Relaxed structures from a DFT study of these cases:
- the reaction O-H* + MoO2Cl2 → O-MoO2Cl* + HCl at a full inhibitor layer of hexamethyldisilazane (bound by SiMe3(NHSiMe3) + H* → SiC3H9* + SiC3H11N; 2.8 per nm²), less one molecule per cell, on amorphous SiO2 with 4.1 OH per nm²
- MoO2Cl2 adsorbed on a full inhibitor layer of hexamethyldisilazane (bound by SiMe3(NHSiMe3) + H* → SiC3H9* + SiC3H11N; 2.8 per nm²), less one molecule per cell, on amorphous SiO2 with 4.1 OH per nm²
- the reaction O-[C3H9Si]* + MoO2Cl2 → O-MoO2Cl* + [C3H9Si]Cl at a full inhibitor layer of hexamethyldisilazane (bound by SiMe3(NHSiMe3) + H* → SiC3H9* + SiC3H11N; 2.8 per nm²), less one molecule per cell, on amorphous SiO2 with 4.1 OH per nm²
- the reaction O-H* + MoO2Cl2 → O-MoO2Cl* + HCl at a full inhibitor layer of hexamethyldisilazane (bound by SiMe3(NHSiMe3) + H* → SiC3H9* + SiC3H11N; 2.8 per nm²) on amorphous SiO2 with 4.1 OH per nm²
- MoO2Cl2 adsorbed on a full inhibitor layer of hexamethyldisilazane (bound by SiMe3(NHSiMe3) + H* → SiC3H9* + SiC3H11N; 2.8 per nm²) on amorphous SiO2 with 4.1 OH per nm²
- the reaction O-[C3H9Si]* + MoO2Cl2 → O-MoOCl2(O[C3H9Si])* at a full inhibitor layer of hexamethyldisilazane (bound by SiMe3(NHSiMe3) + H* → SiC3H9* + SiC3H11N; 2.8 per nm²) on amorphous SiO2 with 4.1 OH per nm²

They can include metastable forms and reference structures, such as a clean host or a free molecule. Learned potentials proposed many of the starting structures, and made any amorphous part.

A slab (C12Cl2H44MoO62Si33), relaxed in r2SCAN+rVV10 with the first 34 atoms held:
154
Lattice="12.0481 0 0 -0.1842 12.0409 0 0 0 30" pbc="T T F"
H 6.495 8.504 6
H 1.397 2.37 6.221
H 5.891 4.253 6.189
H 11.44 11.547 6.235
O 0.269 11.591 6.618
O 0.771 2.226 6.933
O 8.161 3.645 7.092
H 10.633 4.226 7.212
Si 6.606 3.958 7.436
Si 6.571 8.685 7.449
Si 0.771 0.764 7.654
O 7.192 10.182 7.744
H 2.94 4.14 7.884
Si 9.444 3.98 8.027
O 5.941 2.668 8.148
O 7.549 7.546 8.092
O 5.076 8.57 8.086
O 2.237 0.405 8.21
O 6.488 5.182 8.481
O 9.145 0.083 8.704
O 11.695 0.874 8.784
O 9.067 5.368 8.81
O 3.884 10.753 8.875
O 9.703 2.679 8.951
Si 7.654 6.183 8.968
Si 7.948 10.878 9.001
Si 3.326 0.06 9.346
Si 10.2 1.178 9.301
Si 4.285 9.267 9.312
O 8.806 9.659 9.647
O 2.968 8.441 9.835
O 6.863 11.426 10.101
O 5.329 9.28 10.562
O 2.308 11.819 10.685
Si 3.009 4.299 9.327
O 3.03 5.895 9.453
O 4.472 1.16 9.662
Si 5.357 2.516 9.658
O 4.371 3.74 9.991
O 1.791 3.607 10.144
O 7.295 6.455 10.514
Si 2.856 7.018 10.57
O 6.542 2.638 10.765
O 10.334 1.098 10.91
Si 9.207 9.492 11.217
O 1.411 6.766 11.266
O 10.675 10.049 11.524
O 11.743 3.256 11.575
O 4.142 7.031 11.576
Si 1.311 3.315 11.667
O 9.02 7.97 11.699
Si 7.105 11.481 11.719
O 9.043 3.181 11.758
Si 10.449 2.362 11.934
Si 7.688 7.079 11.938
Si 4.982 8.394 11.912
Si 7.599 2.465 11.976
Si 1.996 0.291 12.127
O 7.896 0.88 12.082
O 8.185 10.367 12.098
O 1.987 1.925 12.201
O 0.306 11.851 12.386
O 6.422 7.959 12.521
O 1.734 4.569 12.638
Si 1.186 6.108 12.741
Si 11.379 10.657 12.849
O 5.893 11.233 12.769
O 4.015 9.242 12.881
O 8.014 5.956 13.036
O 2.745 11.601 13.232
O 10.678 1.866 13.446
O 7.064 2.881 13.45
O 11.734 6.079 13.355
O 0.194 9.404 13.406
O 1.94 7.206 13.686
Si 3.356 10.274 13.939
O 10.328 11.329 13.911
Si 1.135 8.475 14.352
Si 5.902 11.341 14.412
Si 10.194 0.78 14.543
Si 8.346 6.173 14.62
H 1.438 1.452 14.665
H 4.156 3.401 14.699
H 5.042 4.932 14.743
O 9.732 7.015 14.747
H 6.674 7.642 14.738
O 6.067 0.861 14.804
Si 7.237 1.968 14.796
O 8.645 1.165 14.867
Si 11.257 6.509 14.871
O 2.287 9.481 14.86
O 4.497 10.759 14.955
O 7.085 10.527 15.126
O 7.12 6.996 15.296
C 4.497 4.208 15.354
O 8.64 4.816 15.404
O 0.118 7.776 15.397
C 1.692 1.461 15.726
H 7.951 4.201 15.714
H 3.608 4.712 15.746
H 2.669 0.987 15.837
O 10.973 0.921 15.938
O 11.461 5.292 15.89
H 1.793 2.512 16.009
H -0.04 10.271 16.042
O 6.962 2.922 16.077
H 9.339 8.809 16.237
H 9.826 10.482 16.492
Si 0.36 0.622 16.721
Si 5.549 3.572 16.749
C 9.162 9.694 16.847
Si 7.42 10.287 16.755
H 1.457 10.564 16.919
C 0.399 10.82 16.873
H 4.478 1.366 17.117
H 5.175 9.36 17.108
H 6.371 8.065 17.178
H 10.297 2.869 17.289
H 8.195 0.591 17.392
H 6.68 5.694 17.352
Si 11.286 5.147 17.538
C 6.174 9.096 17.463
H 6.464 0.292 17.601
O 2.696 8.143 17.602
C 4.666 2.255 17.722
H 1.485 4.092 17.736
C 7.271 11.889 17.697
H 9.116 4.063 17.817
H 9.518 6.847 17.846
H -0.093 10.459 17.78
C 10.148 3.732 17.939
C 6.113 4.929 17.884
H 1.552 5.837 17.945
H 9.441 9.465 17.879
H 11.116 7.596 17.961
H 3.7 2.637 18.064
C 0.975 4.942 18.193
C 10.535 6.708 18.222
H 5.248 5.422 18.339
C 0.3 1.263 18.466
H 5.239 1.959 18.603
H 0.326 2.346 18.55
H 6.18 9.16 18.555
H 6.732 4.534 18.693
H 7.429 11.679 18.759
H 1.171 0.864 18.996
H 11.456 0.9 18.983
H 10.276 3.406 18.975
Cl 3.5 10.976 19.027
Mo 2.845 8.819 19.129
H 1 4.808 19.278
H 10.476 6.652 19.313
O 3.99 7.911 19.95
Cl 0.889 8.642 20.225

A slab (C12Cl2H44MoO62Si33), relaxed in r2SCAN+rVV10 with the first 34 atoms held:
154
Lattice="12.0481 0 0 -0.1842 12.0409 0 0 0 30" pbc="T T F"
H 6.495 8.504 6
H 1.397 2.37 6.221
H 5.891 4.253 6.189
H 11.44 11.547 6.235
O 0.269 11.591 6.618
O 0.771 2.226 6.933
O 8.161 3.645 7.092
H 10.633 4.226 7.212
Si 6.606 3.958 7.436
Si 6.571 8.685 7.449
Si 0.771 0.764 7.654
O 7.192 10.182 7.744
H 2.94 4.14 7.884
Si 9.444 3.98 8.027
O 5.941 2.668 8.148
O 7.549 7.546 8.092
O 5.076 8.57 8.086
O 2.237 0.405 8.21
O 6.488 5.182 8.481
O 9.145 0.083 8.704
O 11.695 0.874 8.784
O 9.067 5.368 8.81
O 3.884 10.753 8.875
O 9.703 2.679 8.951
Si 7.654 6.183 8.968
Si 7.948 10.878 9.001
Si 3.326 0.06 9.346
Si 10.2 1.178 9.301
Si 4.285 9.267 9.312
O 8.806 9.659 9.647
O 2.968 8.441 9.835
O 6.863 11.426 10.101
O 5.329 9.28 10.562
O 2.308 11.819 10.685
Si 3.004 4.299 9.328
O 2.999 5.894 9.465
O 4.467 1.165 9.662
Si 5.351 2.521 9.654
O 4.372 3.75 9.987
O 1.797 3.586 10.142
O 7.297 6.455 10.514
Si 2.841 7.022 10.58
O 6.539 2.644 10.753
O 10.333 1.102 10.909
Si 9.213 9.497 11.218
O 1.398 6.775 11.29
O 10.681 10.047 11.544
O 11.744 3.262 11.559
O 4.135 7.03 11.577
O 9.038 3.194 11.74
Si 1.312 3.308 11.665
O 9.022 7.975 11.696
Si 7.11 11.487 11.718
Si 10.445 2.377 11.917
Si 7.69 7.085 11.935
Si 4.983 8.39 11.908
Si 7.596 2.474 11.962
Si 2.003 0.286 12.135
O 7.896 0.891 12.07
O 8.195 10.377 12.097
O 1.988 1.921 12.213
O 0.311 11.853 12.393
O 6.424 7.962 12.517
O 1.729 4.564 12.634
Si 1.176 6.099 12.761
O 5.907 11.236 12.777
O 4.02 9.248 12.867
Si 11.381 10.666 12.867
O 8.019 5.969 13.038
O 2.746 11.595 13.25
O 10.668 1.894 13.431
O 7.05 2.894 13.429
O 11.738 6.053 13.415
O 0.208 9.423 13.433
O 1.932 7.193 13.703
Si 3.375 10.263 13.946
O 10.331 11.358 13.919
Si 1.145 8.474 14.367
Si 5.92 11.347 14.42
Si 10.178 0.814 14.528
H 4.233 3.528 14.577
Si 8.347 6.199 14.62
H 1.529 2.205 14.742
H 5.146 5.037 14.706
O 9.726 7.053 14.749
O 6.051 0.873 14.798
O 8.622 1.177 14.836
Si 7.218 1.983 14.776
H 6.687 7.686 14.781
Si 11.246 6.535 14.913
O 2.333 9.434 14.863
O 4.526 10.737 14.958
O 7.124 10.565 15.136
H 1.013 11.389 15.218
C 4.554 4.311 15.269
O 7.116 7.004 15.307
O 8.646 4.837 15.397
O 0.121 7.799 15.423
H 3.656 4.825 15.625
H 0.7 3.426 15.705
H 7.958 4.215 15.694
C 1.292 2.51 15.766
O 10.931 1.015 15.927
O 11.398 5.356 15.985
O 6.951 2.947 16.051
H 9.546 9.033 16.18
H 2.238 2.744 16.256
C 1.036 11.565 16.292
H 9.979 10.712 16.529
Si 0.385 1.136 16.624
H 2.086 11.559 16.592
Si 5.534 3.622 16.69
C 9.328 9.887 16.822
Si 7.546 10.378 16.753
H 0.528 10.724 16.772
H 4.315 1.47 16.967
H 5.404 9.209 17.13
H 10.14 2.932 17.306
H 6.748 8.089 17.329
H 8.194 0.717 17.381
H 6.699 5.695 17.377
C 6.419 9.107 17.525
H 6.478 0.325 17.566
C 4.601 2.303 17.614
Si 11.08 5.231 17.617
O 2.751 8.278 17.598
H 9.242 6.889 17.732
C 7.307 11.978 17.68
H 8.929 4.09 17.835
H 9.582 9.614 17.85
C 6.085 4.941 17.872
H 3.692 2.728 18.049
C 9.966 3.781 17.968
H 10.809 7.671 17.961
H 1.262 4.226 18.093
H 1.297 5.984 18.182
C 10.226 6.78 18.196
H 5.213 5.454 18.287
H 5.202 1.912 18.438
C 0.704 5.1 18.436
C 0.224 1.335 18.467
H 6.377 9.257 18.607
H 6.65 4.518 18.705
H 7.461 11.783 18.746
H 12.01 2.335 18.8
H 11.522 0.639 18.854
H 1.183 1.069 18.923
H 10.082 3.44 19
Cl 3.715 11.075 18.964
Mo 2.631 9.103 19.051
H 10.079 6.75 19.28
H 0.625 5.045 19.525
Cl 0.465 9.405 19.586
O 3.35 8.133 20.213

A slab (C12Cl2H44MoO62Si33), relaxed in r2SCAN+rVV10 with the first 34 atoms held:
154
Lattice="12.0481 0 0 -0.1842 12.0409 0 0 0 30" pbc="T T F"
H 6.495 8.504 6
H 1.397 2.37 6.221
H 5.891 4.253 6.189
H 11.44 11.547 6.235
O 0.269 11.591 6.618
O 0.771 2.226 6.933
O 8.161 3.645 7.092
H 10.633 4.226 7.212
Si 6.606 3.958 7.436
Si 6.571 8.685 7.449
Si 0.771 0.764 7.654
O 7.192 10.182 7.744
H 2.94 4.14 7.884
Si 9.444 3.98 8.027
O 5.941 2.668 8.148
O 7.549 7.546 8.092
O 5.076 8.57 8.086
O 2.237 0.405 8.21
O 6.488 5.182 8.481
O 9.145 0.083 8.704
O 11.695 0.874 8.784
O 9.067 5.368 8.81
O 3.884 10.753 8.875
O 9.703 2.679 8.951
Si 7.654 6.183 8.968
Si 7.948 10.878 9.001
Si 3.326 0.06 9.346
Si 10.2 1.178 9.301
Si 4.285 9.267 9.312
O 8.806 9.659 9.647
O 2.968 8.441 9.835
O 6.863 11.426 10.101
O 5.329 9.28 10.562
O 2.308 11.819 10.685
Si 3.006 4.297 9.33
O 3.014 5.893 9.459
O 4.471 1.162 9.664
Si 5.357 2.517 9.658
O 4.371 3.741 9.991
O 1.79 3.598 10.148
O 7.301 6.462 10.514
Si 2.853 7.019 10.575
O 6.548 2.643 10.757
O 10.338 1.1 10.91
Si 9.214 9.492 11.211
O 1.413 6.776 11.285
O 10.685 10.058 11.49
O 11.748 3.255 11.59
O 4.146 7.027 11.573
Si 1.316 3.314 11.676
O 9.029 7.973 11.704
Si 7.109 11.477 11.719
O 9.047 3.173 11.78
Si 10.456 2.355 11.946
Si 7.695 7.082 11.94
Si 4.985 8.391 11.91
Si 7.595 2.463 11.977
Si 2.01 0.296 12.131
O 7.894 0.879 12.071
O 8.196 10.368 12.095
O 1.997 1.928 12.213
O 0.324 11.847 12.396
O 6.426 7.96 12.524
O 1.747 4.57 12.64
Si 1.196 6.106 12.757
Si 11.387 10.65 12.822
O 5.907 11.219 12.778
O 4.006 9.237 12.872
O 8.017 5.954 13.032
O 2.78 11.617 13.23
O 7.033 2.867 13.443
O 11.749 6.069 13.382
O 0.199 9.386 13.357
O 10.696 1.84 13.451
O 1.95 7.204 13.707
Si 3.368 10.276 13.934
O 10.323 11.299 13.883
Si 1.131 8.486 14.334
Si 5.922 11.322 14.422
Si 10.182 0.745 14.526
Si 8.355 6.124 14.621
O 6.059 0.843 14.813
O 8.631 1.144 14.814
Si 7.228 1.953 14.786
H 4.116 3.144 14.806
H 4.851 4.753 14.827
O 9.737 6.967 14.766
H 6.668 7.562 14.76
O 2.267 9.512 14.842
Si 11.274 6.51 14.898
H 1.884 0.834 15.025
O 4.523 10.716 14.957
O 7.125 10.536 15.132
O 7.124 6.927 15.323
O 8.661 4.741 15.353
O 0.106 7.812 15.385
C 4.395 3.981 15.453
H 1.341 2.406 15.607
H 7.971 4.158 15.721
O 10.914 0.845 15.945
C 1.623 1.398 15.924
H 3.471 4.393 15.871
O 11.54 5.328 15.942
H 9.815 9.733 16.021
O 6.975 2.895 16.081
H -0.074 10.211 16.124
H 2.53 1.468 16.527
H 8.981 8.321 16.647
Si 7.529 10.299 16.745
Si 0.237 0.552 16.832
Si 5.553 3.456 16.81
C 9.133 9.388 16.798
H 1.415 10.543 16.999
C 0.346 10.758 16.966
H 6.058 8.331 17.098
H 8.747 0.455 17.338
H 4.66 1.183 17.276
H 6.489 5.698 17.31
Cl 3.035 7.692 17.349
H 10.089 3.103 17.425
H 5.213 9.858 17.416
H 6.992 0.514 17.53
C 6.156 9.323 17.541
H 1.405 3.553 17.554
Si 11.521 5.137 17.596
C 7.688 11.922 17.647
H 1.916 5.217 17.835
H 9.619 9.533 17.766
C 4.835 2.093 17.854
H 9.174 4.533 17.89
C 6.054 4.88 17.888
H -0.116 10.352 17.869
C 10.116 4.003 18.043
C 1.15 4.476 18.076
H -0.085 7.538 18.058
H 10.25 7.162 18.246
H 3.877 2.419 18.272
H 5.177 5.276 18.409
C 11.259 6.785 18.421
C -0.018 1.16 18.569
H 6.773 4.568 18.65
H 6.355 9.2 18.61
H 5.491 1.846 18.692
H 11.943 2.237 18.67
H 7.79 11.706 18.716
H 11.129 0.705 18.989
H 10.166 3.7 19.093
H 0.829 0.829 19.18
H 1.205 4.283 19.151
Cl 3.343 10.964 19.299
Mo 3.136 8.715 19.351
H 11.396 6.695 19.502
O 1.716 8.36 20.166
O 4.374 8.046 20.261

A slab (C12H44O60Si33), relaxed in r2SCAN+rVV10 with the first 34 atoms held:
149
Lattice="12.0481 0 0 -0.1842 12.0409 0 0 0 27.5" pbc="T T F"
H 6.495 8.504 6
H 1.397 2.37 6.221
H 5.891 4.253 6.189
H 11.44 11.547 6.235
O 0.269 11.591 6.618
O 0.771 2.226 6.933
O 8.161 3.645 7.092
H 10.633 4.226 7.212
Si 6.606 3.958 7.436
Si 6.571 8.685 7.449
Si 0.771 0.764 7.654
O 7.192 10.182 7.743
H 2.94 4.14 7.884
Si 9.444 3.98 8.027
O 5.941 2.668 8.148
O 7.549 7.546 8.092
O 5.076 8.57 8.086
O 2.237 0.405 8.21
O 6.488 5.182 8.481
O 9.145 0.083 8.704
O 11.695 0.874 8.784
O 9.067 5.368 8.81
O 3.884 10.753 8.875
O 9.703 2.679 8.951
Si 7.654 6.183 8.968
Si 7.948 10.878 9
Si 3.326 0.06 9.347
Si 10.2 1.178 9.301
Si 4.285 9.267 9.312
O 8.806 9.659 9.647
O 2.968 8.441 9.835
O 6.863 11.426 10.101
O 5.329 9.28 10.562
O 2.308 11.819 10.685
Si 3.007 4.299 9.329
O 3.024 5.895 9.454
O 4.472 1.161 9.663
Si 5.358 2.517 9.658
O 4.371 3.74 9.991
O 1.793 3.608 10.154
O 7.299 6.459 10.514
Si 2.857 7.018 10.572
O 6.546 2.646 10.76
O 10.333 1.097 10.909
Si 9.213 9.49 11.213
O 1.416 6.771 11.277
O 10.684 10.049 11.5
O 11.747 3.25 11.584
O 4.146 7.029 11.574
Si 1.315 3.315 11.678
O 9.022 7.971 11.705
Si 7.11 11.477 11.718
O 9.048 3.175 11.774
Si 10.454 2.354 11.941
Si 7.689 7.08 11.941
Si 4.982 8.394 11.912
Si 7.598 2.465 11.975
Si 2.002 0.298 12.127
O 7.89 0.88 12.073
O 8.2 10.372 12.097
O 2 1.93 12.214
O 0.308 11.865 12.376
O 6.423 7.962 12.524
O 1.728 4.572 12.65
Si 1.184 6.112 12.75
Si 11.393 10.657 12.82
O 5.908 11.214 12.775
O 4.003 9.236 12.878
O 8.008 5.954 13.037
O 2.751 11.6 13.231
O 0.234 9.411 13.349
O 10.692 1.844 13.447
O 7.052 2.872 13.447
O 11.729 6.094 13.357
O 1.941 7.204 13.703
Si 3.359 10.271 13.942
O 10.341 11.3 13.897
Si 1.137 8.491 14.334
Si 5.917 11.321 14.418
Si 10.193 0.749 14.528
Si 8.337 6.147 14.626
H 6.661 7.6 14.746
O 6.069 0.843 14.808
O 8.639 1.131 14.818
Si 7.242 1.947 14.783
H 4.141 3.055 14.788
H 4.865 4.669 14.765
O 9.718 6.995 14.756
Si 11.255 6.535 14.873
O 2.281 9.493 14.871
H 1.93 0.737 15.045
O 4.511 10.737 14.951
O 7.101 10.517 15.143
O 7.097 6.952 15.31
C 4.407 3.914 15.411
O 8.648 4.784 15.393
O 0.091 7.831 15.371
H 1.4 2.328 15.583
H 7.968 4.173 15.731
H 3.477 4.333 15.805
O 10.929 0.883 15.942
C 1.662 1.323 15.926
O 11.531 5.351 15.912
O 6.995 2.884 16.081
H -0.089 10.229 16.088
H 9.692 9.504 16.172
H 2.558 1.396 16.544
Si 0.238 0.544 16.834
Si 5.559 3.436 16.789
H 8.731 8.183 16.827
Si 7.41 10.258 16.775
C 8.949 9.245 16.928
H 5.715 8.46 16.993
C 0.224 10.742 16.996
H 1.254 10.45 17.208
H 4.698 1.16 17.298
H 6.435 5.711 17.255
H 8.783 0.33 17.354
H 1.541 3.67 17.407
H 7.038 0.542 17.505
H 10.19 3.142 17.462
C 5.948 9.382 17.529
H 5.054 10.008 17.534
Si 11.607 5.186 17.563
H 1.996 5.356 17.662
C 7.672 11.88 17.656
C 6.036 4.885 17.846
H 11.64 10.366 17.803
C 4.862 2.082 17.859
C 1.281 4.579 17.949
H 9.395 9.414 17.912
H 9.285 4.569 17.951
C 10.233 4.042 18.078
H 0.084 7.557 18.096
H 10.396 7.263 18.17
H 3.903 2.402 18.276
H 5.158 5.254 18.383
C 11.373 6.833 18.399
C 0.032 1.212 18.557
H 0.105 2.294 18.631
H 6.782 4.595 18.59
H 6.178 9.112 18.564
H 5.527 1.861 18.696
H 7.733 11.679 18.731
H 11.115 0.908 18.969
H 1.413 4.388 19.017
H 10.319 3.743 19.125
H 0.812 0.778 19.19
H 11.433 6.708 19.484

A slab (C12H44O60Si33), relaxed in r2SCAN+rVV10 with the first 34 atoms held:
149
Lattice="12.0481 0 0 -0.1842 12.0409 0 0 0 27.5" pbc="T T F"
H 6.495 8.504 6
H 1.397 2.37 6.221
H 5.891 4.253 6.189
H 11.44 11.547 6.235
O 0.269 11.591 6.618
O 0.771 2.226 6.933
O 8.161 3.645 7.092
H 10.633 4.226 7.212
Si 6.606 3.958 7.436
Si 6.571 8.685 7.449
Si 0.771 0.764 7.654
O 7.192 10.182 7.743
H 2.94 4.14 7.884
Si 9.444 3.98 8.027
O 5.941 2.668 8.148
O 7.549 7.546 8.092
O 5.076 8.57 8.086
O 2.237 0.405 8.21
O 6.488 5.182 8.481
O 9.145 0.083 8.704
O 11.695 0.874 8.784
O 9.067 5.368 8.81
O 3.884 10.753 8.875
O 9.703 2.679 8.951
Si 7.654 6.183 8.968
Si 7.948 10.878 9
Si 3.326 0.06 9.347
Si 10.2 1.178 9.301
Si 4.285 9.267 9.312
O 8.806 9.659 9.647
O 2.968 8.441 9.835
O 6.863 11.426 10.101
O 5.329 9.28 10.562
O 2.308 11.819 10.685
Si 3.011 4.299 9.327
O 3.031 5.895 9.452
O 4.472 1.161 9.663
Si 5.358 2.516 9.659
O 4.372 3.74 9.992
O 1.793 3.608 10.147
O 7.297 6.455 10.515
Si 2.856 7.018 10.569
O 6.544 2.64 10.764
O 10.333 1.096 10.91
Si 9.206 9.49 11.216
O 1.411 6.766 11.266
O 10.675 10.048 11.518
O 11.747 3.252 11.576
O 4.141 7.032 11.578
Si 1.314 3.314 11.67
O 9.018 7.969 11.703
Si 7.105 11.48 11.719
O 9.048 3.179 11.762
Si 10.453 2.358 11.936
Si 7.685 7.079 11.941
Si 4.98 8.395 11.913
Si 7.601 2.466 11.975
Si 1.995 0.292 12.126
O 7.893 0.88 12.081
O 8.187 10.368 12.098
O 1.994 1.927 12.204
O 0.3 11.862 12.374
O 6.421 7.962 12.522
O 1.732 4.569 12.641
Si 1.184 6.108 12.74
Si 11.383 10.661 12.837
O 5.894 11.228 12.769
O 4.011 9.241 12.884
O 8.001 5.957 13.043
O 2.735 11.593 13.231
O 10.685 1.86 13.447
O 7.069 2.883 13.449
O 11.73 6.084 13.351
O 0.216 9.415 13.381
O 1.939 7.205 13.686
Si 3.353 10.273 13.943
O 10.336 11.321 13.909
Si 1.136 8.482 14.339
Si 5.901 11.342 14.412
Si 10.199 0.772 14.543
Si 8.335 6.174 14.628
H 1.428 1.376 14.67
H 4.168 3.318 14.69
H 5.028 4.863 14.73
O 9.725 7.011 14.743
H 6.684 7.66 14.743
O 6.067 0.864 14.796
Si 7.244 1.963 14.79
O 8.648 1.156 14.853
Si 11.253 6.521 14.866
O 2.289 9.476 14.87
O 4.495 10.763 14.953
O 7.081 10.535 15.137
C 4.488 4.136 15.342
O 7.115 7.007 15.307
O 8.63 4.821 15.418
O 0.108 7.797 15.381
C 1.697 1.382 15.728
H 7.948 4.198 15.727
H 3.587 4.628 15.721
H 2.66 0.879 15.828
O 10.968 0.909 15.943
O 11.48 5.32 15.897
H 1.834 2.43 16.003
O 6.975 2.908 16.079
H -0.007 10.241 16.055
H 9.802 10.165 16.323
H 9.119 8.55 16.399
Si 0.346 0.588 16.737
Si 5.545 3.526 16.745
Si 7.411 10.299 16.77
C 9.087 9.537 16.855
C 0.344 10.79 16.927
H 4.519 1.297 17.12
H 6.012 8.261 17.054
H 1.383 10.51 17.109
H 10.317 2.933 17.347
H 6.595 5.694 17.342
H 8.46 0.522 17.38
H 5.094 9.73 17.426
H 1.58 4.018 17.529
C 6.069 9.246 17.518
H 6.704 0.45 17.561
Si 11.417 5.162 17.551
C 4.688 2.193 17.719
C 7.444 11.925 17.682
H 11.794 10.446 17.774
H 9.202 4.196 17.856
C 6.078 4.896 17.878
H 1.729 5.736 17.893
H 9.421 9.451 17.891
C 10.215 3.812 17.985
H 11.419 7.609 18.015
H 3.713 2.56 18.054
C 1.129 4.842 18.085
H 9.782 6.945 18.072
C 10.826 6.748 18.328
H 5.204 5.338 18.363
C 0.288 1.264 18.469
H 0.356 2.346 18.533
H 5.259 1.914 18.607
H 6.271 9.101 18.583
H 6.737 4.518 18.663
H 7.555 11.715 18.75
H 1.134 0.841 19.02
H 11.422 0.947 18.977
H 10.328 3.497 19.025
H 1.205 4.613 19.151
H 10.886 6.671 19.418

A slab (C12H44O60Si33), relaxed in r2SCAN+rVV10 with the first 34 atoms held:
149
Lattice="12.0481 0 0 -0.1842 12.0409 0 0 0 27.5" pbc="T T F"
H 6.495 8.504 6
H 1.397 2.37 6.221
H 5.891 4.253 6.189
H 11.44 11.547 6.235
O 0.269 11.591 6.618
O 0.771 2.226 6.933
O 8.161 3.645 7.092
H 10.633 4.226 7.212
Si 6.606 3.958 7.436
Si 6.571 8.685 7.449
Si 0.771 0.764 7.654
O 7.192 10.182 7.743
H 2.94 4.14 7.884
Si 9.444 3.98 8.027
O 5.941 2.668 8.148
O 7.549 7.546 8.092
O 5.076 8.57 8.086
O 2.237 0.405 8.21
O 6.488 5.182 8.481
O 9.145 0.083 8.704
O 11.695 0.874 8.784
O 9.067 5.368 8.81
O 3.884 10.753 8.875
O 9.703 2.679 8.951
Si 7.654 6.183 8.968
Si 7.948 10.878 9
Si 3.326 0.06 9.347
Si 10.2 1.178 9.301
Si 4.285 9.267 9.312
O 8.806 9.659 9.647
O 2.968 8.441 9.835
O 6.863 11.426 10.101
O 5.329 9.28 10.562
O 2.308 11.819 10.685
Si 3.014 4.297 9.327
O 3.038 5.893 9.453
O 4.47 1.16 9.661
Si 5.357 2.513 9.656
O 4.375 3.738 9.993
O 1.797 3.605 10.148
O 7.303 6.47 10.511
Si 2.868 7.019 10.566
O 6.543 2.624 10.756
O 10.344 1.099 10.907
Si 9.196 9.48 11.219
O 1.419 6.773 11.259
O 10.666 10.041 11.518
O 11.742 3.276 11.57
O 4.14 7.036 11.584
O 9.041 3.173 11.731
Si 1.31 3.317 11.668
O 9.02 7.963 11.729
Si 7.106 11.483 11.719
Si 10.452 2.37 11.922
Si 4.99 8.396 11.924
Si 7.599 2.46 11.966
Si 7.682 7.071 11.955
Si 1.984 0.293 12.121
O 7.907 0.878 12.083
O 8.18 10.362 12.099
O 1.974 1.926 12.213
O 0.294 11.85 12.368
O 6.424 7.949 12.522
O 1.742 4.573 12.638
Si 1.201 6.113 12.727
Si 11.369 10.66 12.833
O 5.895 11.245 12.771
O 4.013 9.243 12.895
O 8.007 5.896 12.992
O 2.723 11.593 13.226
O 11.74 6.084 13.325
O 10.713 1.85 13.419
O 7.046 2.887 13.428
O 0.191 9.412 13.396
O 1.932 7.212 13.693
Si 3.352 10.28 13.946
O 10.325 11.318 13.912
Si 1.127 8.489 14.342
Si 5.91 11.36 14.413
Si 10.214 0.783 14.522
O 9.299 4.145 14.496
Si 8.596 5.617 14.468
H 4.627 4.327 14.745
O 6.128 0.877 14.812
Si 7.281 2.015 14.794
H 4.013 2.67 14.8
O 9.716 6.752 14.823
O 8.679 1.192 14.864
Si 11.302 6.47 14.857
O 2.27 9.494 14.88
O 4.487 10.808 14.943
H 10.104 4.059 15.019
O 7.066 10.522 15.146
H 1.844 0.348 15.203
C 4.221 3.554 15.406
O 0.087 7.78 15.374
O 7.42 5.692 15.576
H 3.27 3.926 15.796
O 11.63 5.233 15.846
O 11.032 0.956 15.894
H 7.227 4.803 15.913
O 6.944 2.952 16.08
H 11.402 10.059 16.081
C 1.782 0.659 16.247
H 2.016 1.725 16.274
H 9.342 8.884 16.314
H 7.981 7.808 16.638
H 2.564 0.126 16.79
Si 5.42 3.187 16.781
Si 7.271 10.166 16.768
Si 0.096 0.284 16.927
C 8.448 8.752 16.923
H 5.185 8.849 16.996
C 11.672 10.494 17.043
H 4.877 0.798 17.171
H 10.22 2.987 17.325
H 8.937 11.945 17.28
H 5.668 5.595 17.403
H 0.521 9.981 17.399
H 7.489 0.5 17.533
H 1.475 3.463 17.457
Si 11.611 5.052 17.51
C 5.646 9.676 17.542
H 9.243 4.43 17.615
H 4.923 10.492 17.58
C 7.948 11.667 17.646
H 1.998 5.127 17.729
H 10.86 10.263 17.736
C 4.937 1.697 17.784
C 10.177 3.926 17.882
C 5.593 4.643 17.93
C 1.234 4.387 17.984
H 10.431 7.178 17.957
H 8.758 8.67 17.969
H 0.124 7.388 18.135
H 3.952 1.867 18.229
C 11.344 6.703 18.322
C 11.907 1.001 18.628
H 5.641 1.52 18.6
H 6.47 4.541 18.575
H 4.713 4.685 18.578
H 5.83 9.34 18.567
H 0.098 2.06 18.696
H 8.032 11.453 18.716
H 10.124 3.679 18.945
H 10.877 0.862 18.966
H 1.305 4.194 19.057
H 0.51 0.466 19.326
H 11.243 6.577 19.403
